Relaxed structures: Pm-3n Mo3Ga(100) on I-42m Zr3GeO8(001)

1 cell of Mo3Ga(100) on 1 of Zr3GeO8(001), with [001] along [100]; the film is strained by +1.5% and +1.5% in the plane and −0.5% along its normal. The learned potential PET-MAD placed the film on the substrate, for up to three pairs of terminations. DFT then relaxed up to 6 Å on each side of the interface, with the rest of the substrate held and the rest of the film rigid, and the same atoms of each slab alone.

The interface (5 Ga, 4 Ge, 15 Mo, 32 O and 12 Zr atoms), relaxed in r2SCAN+rVV10:
68
Lattice="5.0088 0 0 0 5.0088 0 0 0 46.08" pbc="T T F"
O 1.334 1.342 6.818
O 3.663 3.671 6.817
Ge 2.499 2.505 7.524
Zr 5.003 0.002 7.754
O 3.58 1.425 8.485
O 1.418 3.585 8.486
O 0.961 0.966 9.42
O 4.038 4.044 9.419
Zr 2.501 0.003 10.31
Zr 5.007 2.507 10.31
O 3.478 1.532 11.24
O 1.53 3.48 11.239
O 1.069 1.069 12.002
O 3.94 3.94 12.002
Ge 0 0 12.939
Zr 2.504 2.504 12.939
O 3.94 1.069 13.876
O 1.069 3.94 13.876
O 1.519 1.519 14.601
O 3.49 3.49 14.601
Zr 2.504 0 15.553
Zr 0 2.504 15.553
O 4.023 0.986 16.505
O 0.986 4.023 16.505
O 1.435 1.435 17.23
O 3.573 3.573 17.23
Zr 0 0 18.166
Ge 2.504 2.504 18.166
O 3.573 1.435 19.103
O 1.435 3.573 19.103
O 0.986 0.986 19.828
O 4.023 4.023 19.828
Zr 2.504 0 20.78
Zr 0 2.504 20.78
O 1.534 3.461 21.686
O 3.518 1.507 21.763
O 1.099 1.048 22.485
O 3.889 3.971 22.463
Zr 2.503 2.511 23.409
Ge 5.003 5.001 23.376
O 0.999 3.8 24.175
O 4.038 1.075 24.416
O 1.614 1.534 25.147
O 3.47 3.506 25.113
Zr 0.06 2.586 25.942
Zr 2.684 0.094 26.093
O 0.949 4.24 26.598
O 3.888 1.365 27.15
Mo 0.237 0.101 28.291
Mo 3.092 1.437 29.265
Ga 0.619 2.67 29.365
Mo 3.089 3.974 29.46
Mo 0.586 0.204 30.653
Ga 3.088 0.241 31.826
Mo 1.824 2.714 31.839
Mo 4.323 2.715 31.831
Mo 0.573 0.2 33.075
Mo 3.09 1.462 34.278
Ga 0.586 2.711 34.278
Mo 3.092 3.961 34.28
Mo 0.588 0.208 35.525
Ga 3.092 0.208 36.622
Mo 1.832 2.713 36.724
Mo 4.352 2.712 36.727
Mo 0.59 0.207 38.05
Mo 3.096 1.467 38.887
Mo 3.1 3.959 38.889
Ga 0.592 2.711 39.233

The slab of I-42m Zr3GeO8(001) alone (4 Ge, 32 O and 12 Zr atoms), relaxed in r2SCAN+rVV10:
48
Lattice="5.0088 0 0 0 5.0088 0 0 0 33.6" pbc="T T F"
O 1.334 1.342 6.724
O 3.663 3.671 6.723
Ge 2.499 2.505 7.429
Zr 5.003 0.002 7.66
O 3.58 1.425 8.391
O 1.418 3.585 8.392
O 0.961 0.966 9.326
O 4.038 4.044 9.325
Zr 2.501 0.003 10.216
Zr 5.007 2.507 10.216
O 3.478 1.532 11.146
O 1.53 3.48 11.145
O 1.069 1.069 11.908
O 3.94 3.94 11.908
Ge 0 0 12.845
Zr 2.504 2.504 12.845
O 3.94 1.069 13.782
O 1.069 3.94 13.782
O 1.519 1.519 14.507
O 3.49 3.49 14.507
Zr 2.504 0 15.459
Zr 0 2.504 15.459
O 4.023 0.986 16.41
O 0.986 4.023 16.41
O 1.435 1.435 17.136
O 3.573 3.573 17.136
Zr 0 0 18.072
Ge 2.504 2.504 18.072
O 3.573 1.435 19.009
O 1.435 3.573 19.009
O 0.986 0.986 19.734
O 4.023 4.023 19.734
Zr 2.504 0 20.686
Zr 0 2.504 20.686
O 3.49 1.519 21.63
O 1.525 3.484 21.629
O 1.079 1.071 22.379
O 3.936 3.928 22.379
Zr 2.507 2.5 23.312
Ge 0.003 5.004 23.293
O 3.936 1.071 24.201
O 1.08 3.928 24.2
O 1.505 1.497 25.027
O 3.509 3.501 25.027
Zr 0 2.496 25.919
Zr 2.504 5.001 25.918
O 3.85 1.152 26.867
O 1.16 3.842 26.867

The strained slab of Pm-3n Mo3Ga(100) alone (5 Ga and 15 Mo atoms), relaxed in r2SCAN+rVV10:
20
Lattice="5.0088 0 0 0 5.0088 0 0 0 24" pbc="T T F"
Mo 0.333 0.23 6.562
Ga 0.579 2.734 7.473
Mo 3.065 1.486 7.69
Mo 3.065 3.982 7.69
Mo 0.527 0.23 8.837
Mo 1.788 2.734 10.049
Mo 4.3 2.734 10.041
Ga 3.043 0.229 10.083
Mo 0.543 0.23 11.313
Mo 3.052 1.485 12.504
Ga 0.548 2.734 12.505
Mo 3.054 3.984 12.506
Mo 0.55 0.231 13.751
Ga 3.054 0.231 14.848
Mo 1.794 2.736 14.951
Mo 4.314 2.735 14.953
Mo 0.552 0.23 16.276
Mo 3.058 1.489 17.113
Mo 3.063 3.982 17.115
Ga 0.554 2.734 17.459

The interface (5 Ga, 4 Ge, 15 Mo, 32 O and 12 Zr atoms), relaxed in r2SCAN+rVV10:
68
Lattice="5.0088 0 0 0 5.0088 0 0 0 46.08" pbc="T T F"
O 1.334 1.342 6.728
O 3.663 3.671 6.727
Ge 2.499 2.505 7.434
Zr 5.003 0.002 7.664
O 3.58 1.425 8.395
O 1.418 3.585 8.396
O 0.961 0.966 9.331
O 4.038 4.044 9.329
Zr 2.501 0.003 10.22
Zr 5.007 2.507 10.22
O 1.53 3.48 11.149
O 3.478 1.532 11.151
O 1.069 1.069 11.913
O 3.94 3.94 11.913
Ge 0 0 12.85
Zr 2.504 2.504 12.85
O 3.94 1.069 13.787
O 1.069 3.94 13.787
O 1.519 1.519 14.512
O 3.49 3.49 14.512
Zr 2.504 0 15.463
Zr 0 2.504 15.463
O 4.023 0.986 16.415
O 0.986 4.023 16.415
O 1.435 1.435 17.14
O 3.573 3.573 17.14
Zr 0 0 18.077
Ge 2.504 2.504 18.077
O 3.573 1.435 19.014
O 1.435 3.573 19.014
O 0.986 0.986 19.739
O 4.023 4.023 19.739
Zr 2.504 0 20.69
Zr 0 2.504 20.69
O 3.488 1.517 21.631
O 1.517 3.493 21.641
O 1.075 1.075 22.393
O 3.941 3.924 22.371
Zr 2.505 2.498 23.312
Ge 5.005 5.001 23.293
O 3.929 1.062 24.197
O 1.081 3.963 24.23
O 3.499 3.458 24.981
O 1.557 1.584 25.082
Zr 4.984 2.501 25.94
Zr 2.502 4.974 25.868
O 4.126 0.892 26.762
O 0.92 4.048 26.878
Ga 3.077 2.018 28.548
Mo 4.332 4.51 28.49
Mo 1.943 4.436 28.705
Mo 0.613 1.99 29.624
Mo 3.135 0.723 30.958
Mo 3.137 3.24 30.982
Ga 0.596 4.495 30.97
Mo 0.664 1.984 32.11
Ga 3.155 1.982 33.392
Mo 1.904 4.487 33.392
Mo 4.403 4.486 33.392
Mo 0.65 1.988 34.586
Mo 3.154 3.236 35.833
Ga 0.652 4.485 35.807
Mo 3.155 0.726 35.851
Mo 0.652 1.981 37.104
Mo 1.9 4.503 38.201
Mo 4.414 4.502 38.202
Ga 3.156 1.981 38.34
Mo 0.658 1.61 39.376

The strained slab of Pm-3n Mo3Ga(100) alone (5 Ga and 15 Mo atoms), relaxed in r2SCAN+rVV10:
20
Lattice="5.0088 0 0 0 5.0088 0 0 0 24" pbc="T T F"
Ga 3.135 1.942 6.523
Mo 1.923 4.44 6.805
Mo 4.347 4.445 6.803
Mo 0.631 1.914 7.671
Mo 3.135 0.69 9.046
Mo 3.135 3.185 9.049
Ga 0.63 4.448 9.1
Mo 0.631 1.951 10.23
Ga 3.136 1.938 11.488
Mo 1.885 4.443 11.489
Mo 4.385 4.442 11.488
Mo 0.631 1.944 12.682
Mo 3.136 0.682 13.947
Mo 3.136 3.192 13.93
Ga 0.633 4.442 13.903
Mo 0.633 1.937 15.2
Mo 1.881 4.46 16.297
Mo 4.395 4.459 16.298
Ga 3.137 1.937 16.436
Mo 0.639 1.567 17.472

The interface (5 Ga, 4 Ge, 15 Mo, 32 O and 12 Zr atoms), relaxed in r2SCAN+rVV10:
68
Lattice="5.0088 0 0 0 5.0088 0 0 0 46.08" pbc="T T F"
O 1.163 1.177 6.947
O 3.839 3.853 6.948
Zr 2.498 0.009 7.905
Zr 5.004 2.514 7.906
O 3.505 1.508 8.797
O 1.502 3.511 8.796
O 1.074 1.077 9.623
O 3.936 3.934 9.623
Ge 0 0 10.534
Zr 2.503 2.506 10.51
O 3.93 1.078 11.446
O 1.079 3.932 11.446
O 1.519 1.519 12.189
O 3.49 3.49 12.189
Zr 2.504 0 13.141
Zr 0 2.504 13.141
O 4.023 0.986 14.093
O 0.986 4.023 14.093
O 1.435 1.435 14.817
O 3.573 3.573 14.817
Zr 0 0 15.754
Ge 2.504 2.504 15.754
O 3.573 1.435 16.691
O 1.435 3.573 16.691
O 0.986 0.986 17.416
O 4.023 4.023 17.416
Zr 2.504 0 18.368
Zr 0 2.504 18.368
O 3.49 1.519 19.32
O 1.519 3.49 19.32
O 1.069 1.069 20.045
O 3.94 3.94 20.045
Ge 0 0 20.982
Zr 2.504 2.504 20.982
O 3.942 1.066 21.915
O 1.066 3.943 21.916
O 1.522 1.523 22.648
O 3.488 3.488 22.649
Zr 2.509 0.003 23.588
Zr 0.004 2.51 23.6
O 3.989 1.016 24.554
O 1.022 4.007 24.553
O 1.389 1.437 25.279
O 3.621 3.588 25.277
Ge 2.505 2.513 26.12
Zr 0.001 0.008 26.232
O 3.449 1.382 27.111
O 1.563 3.645 27.11
Mo 0.002 2.514 28.197
Ga 0.003 0.01 29.266
Mo 2.566 1.305 29.285
Mo 2.447 3.724 29.285
Mo 0.002 2.515 30.538
Mo 1.26 0.017 31.717
Mo 3.752 0.004 31.716
Ga 2.506 2.514 31.749
Mo 0.002 2.515 32.979
Ga 0.001 0.011 34.177
Mo 2.507 1.261 34.179
Mo 2.505 3.771 34.177
Mo 0.003 2.516 35.423
Ga 2.507 2.517 36.521
Mo 1.247 0.013 36.623
Mo 3.767 0.012 36.625
Mo 0.005 2.515 37.949
Mo 2.516 1.259 38.788
Mo 2.511 3.775 38.786
Ga 0.007 0.011 39.132
